Relaxed crystal structures

TlBa3N3 (P63/m), relaxed in r2SCAN:
{"group": "P6_3/m", "cell": {"a": 8.191, "c": 5.875}, "sites": [["Ba", "6h", 0.3533, 0.283, 0.25], ["Tl", "2c", "1/3", "2/3", 0.25], ["N", "6h", 0.078, 0.3846, 0.25]]}

Ba3AlN3 (C2/m), relaxed in r2SCAN:
{"group": "C2/m", "cell": {"a": 7.303, "b": 11.304, "c": 6.786, "beta": 103.68}, "sites": [["Ba", "4g", 0, 0.251, 0], ["Ba", "4h", 0, 0.1862, 0.5], ["Ba", "4i", 0.6213, 0, 0.3406], ["Al", "4i", 0.1647, 0, 0.1435], ["N", "8j", 0.2977, 0.1386, 0.2721], ["N", "4i", 0.9007, 0, 0.1543]]}

Ba3AlN3 (P21/c), relaxed in r2SCAN:
{"group": "P2_1/c", "cell": {"a": 7.756, "b": 6.687, "c": 10.675, "beta": 95.62}, "sites": [["Ba", "4e", 0.0371, 0.1402, 0.1577], ["Ba", "4e", 0.3438, 0.1808, 0.9387], ["Ba", "4e", 0.3693, 0.679, 0.7948], ["Al", "4e", 0.1467, 0.5827, 0.0656], ["N", "4e", 0.1025, 0.0508, 0.4052], ["N", "4e", 0.238, 0.6502, 0.5461], ["N", "4e", 0.2902, 0.054, 0.6977]]}

Ba3BN3 (Cmcm), relaxed in r2SCAN:
{"group": "Cmcm", "cell": {"a": 5.789, "b": 5.968, "c": 17.037}, "sites": [["Ba", "4c", 0, 0.9364, 0.25], ["Ba", "8f", 0, 0.4395, 0.1041], ["B", "4a", 0, 0, 0], ["N", "4c", 0, 0.3757, 0.25], ["N", "8f", 0, 0.9352, 0.076]]}

Ba3BN3 (Pmma), relaxed in r2SCAN:
{"group": "Pmma", "cell": {"a": 17.158, "b": 4.152, "c": 4.145}, "sites": [["Ba", "2e", 0.25, 0, 0.9364], ["Ba", "4j", 0.1052, 0.5, 0.4402], ["B", "2a", 0, 0, 0], ["N", "2f", 0.25, 0.5, 0.3538], ["N", "4i", 0.0776, 0, 0.9428]]}

Ba3BN3 (P212121), relaxed in r2SCAN:
{"group": "P2_12_12_1", "cell": {"a": 7.545, "b": 10.751, "c": 7.397}, "sites": [["Ba", "4a", 0.5025, 0.258, 0.3274], ["Ba", "4a", 0.3347, 0.0719, 0.9615], ["Ba", "4a", 0.3077, 0.4819, 0.9681], ["B", "4a", 0.0417, 0.2212, 0.2507], ["N", "4a", 0.0549, 0.0074, 0.7878], ["N", "4a", 0.1623, 0.2914, 0.1637], ["N", "4a", 0.9153, 0.1551, 0.3368]]}

Ra3AlN3 (P21/c), relaxed in revTPSS:
{"group": "P2_1/c", "cell": {"a": 8.148, "b": 6.739, "c": 10.882, "beta": 95.82}, "sites": [["Ra", "4e", 0.0332, 0.1354, 0.1573], ["Ra", "4e", 0.3414, 0.1843, 0.9422], ["Ra", "4e", 0.3681, 0.6802, 0.791], ["Al", "4e", 0.144, 0.5797, 0.0645], ["N", "4e", 0.0958, 0.0559, 0.4075], ["N", "4e", 0.2365, 0.6571, 0.5445], ["N", "4e", 0.283, 0.0585, 0.6952]]}

Ba3AlN3 (P-1), relaxed in r2SCAN:
{"group": "P-1", "cell": {"a": 7.223, "b": 6.422, "c": 7.125, "alpha": 89.96, "beta": 104.54, "gamma": 117.04}, "sites": [["Ba", "2i", 0.7618, 0.2464, 0.0532], ["Ba", "2i", 0.8004, 0.1988, 0.5696], ["Ba", "2i", 0.6322, 0.6302, 0.3466], ["Al", "2i", 0.1747, 0.1708, 0.1293], ["N", "2i", 0.1983, 0.459, 0.2393], ["N", "2i", 0.4353, 0.151, 0.2624], ["N", "2i", 0.9152, 0.8925, 0.1533]]}

Ba3GaN3 (P21/c), relaxed in HSEsol:
{"group": "P2_1/c", "cell": {"a": 7.765, "b": 6.629, "c": 10.508, "beta": 94.88}, "sites": [["Ba", "4e", 0.0375, 0.147, 0.157], ["Ba", "4e", 0.3476, 0.186, 0.9404], ["Ba", "4e", 0.3665, 0.6824, 0.7942], ["Ga", "4e", 0.1532, 0.5863, 0.0666], ["N", "4e", 0.1043, 0.048, 0.3988], ["N", "4e", 0.2437, 0.6381, 0.544], ["N", "4e", 0.2998, 0.0588, 0.6995]]}

Ba3GaN3 (P21/c), relaxed in HSEsol:
{"group": "P2_1/c", "cell": {"a": 6.749, "b": 11.105, "c": 7.32, "beta": 101.76}, "sites": [["Ba", "4e", -0.0004, 0.2534, 0.4049], ["Ba", "4e", 0.3336, 0.0204, 0.6171], ["Ba", "4e", 0.4702, 0.6885, 0.4878], ["Ga", "4e", 0.1521, 0.0119, 0.1645], ["N", "4e", 0.1518, 0.5288, 0.394], ["N", "4e", 0.2565, 0.6267, 0.8334], ["N", "4e", 0.3042, 0.1541, 0.2713]]}

Ba3GaN3 (P21/c), relaxed in r2SCAN:
{"group": "P2_1/c", "cell": {"a": 6.855, "b": 11.248, "c": 7.414, "beta": 101.83}, "sites": [["Ba", "4e", 1.0021, 0.2535, 0.3983], ["Ba", "4e", 0.3313, 0.0197, 0.6164], ["Ba", "4e", 0.4671, 0.6896, 0.4897], ["Ga", "4e", 0.1532, 0.0123, 0.1626], ["N", "4e", 0.1484, 0.5313, 0.3927], ["N", "4e", 0.2558, 0.6255, 0.8329], ["N", "4e", 0.3066, 0.1536, 0.2666]]}

Ba3GaN3 (P21/c), relaxed in HSEsol:
{"group": "P2_1/c", "cell": {"a": 7.252, "b": 11.087, "c": 14.139, "beta": 108.9}, "sites": [["Ba", "4e", 0.0156, 0.0364, 0.3702], ["Ba", "4e", 0.1417, 0.7386, 0.5091], ["Ba", "4e", 0.2224, 0.1999, 0.217], ["Ba", "4e", 0.2526, 0.694, 0.7618], ["Ba", "4e", 0.3917, 0.2313, 0.0049], ["Ba", "4e", 0.408, 0.017, 0.8108], ["Ga", "4e", 0.0701, 0.0154, 0.9179], ["Ga", "4e", 0.4104, 0.5106, 0.0728], ["N", "4e", 0.1056, 0.1642, 0.8494], ["N", "4e", 0.1632, 0.6204, 0.3525], ["N", "4e", 0.1977, 0.0203, 0.0697], ["N", "4e", 0.2147, 0.1161, 0.5831], ["N", "4e", 0.3462, 0.5734, 0.933], ["N", "4e", 0.4145, 0.6421, 0.166]]}

Ba3GaN3 (Pnma), relaxed in HSEsol:
{"group": "Pnma", "cell": {"a": 11.894, "b": 5.391, "c": 9.646}, "sites": [["Ba", "4c", 0.0576, 0.25, 0.1385], ["Ba", "4c", 0.2086, 0.25, 0.7101], ["Ba", "4c", 0.4163, 0.25, 0.9889], ["Ga", "4c", 0.2905, 0.25, 0.4106], ["N", "4c", 0.134, 0.25, 0.4453], ["N", "4c", 0.3503, 0.25, 0.2303], ["N", "4c", 0.388, 0.25, 0.5634]]}
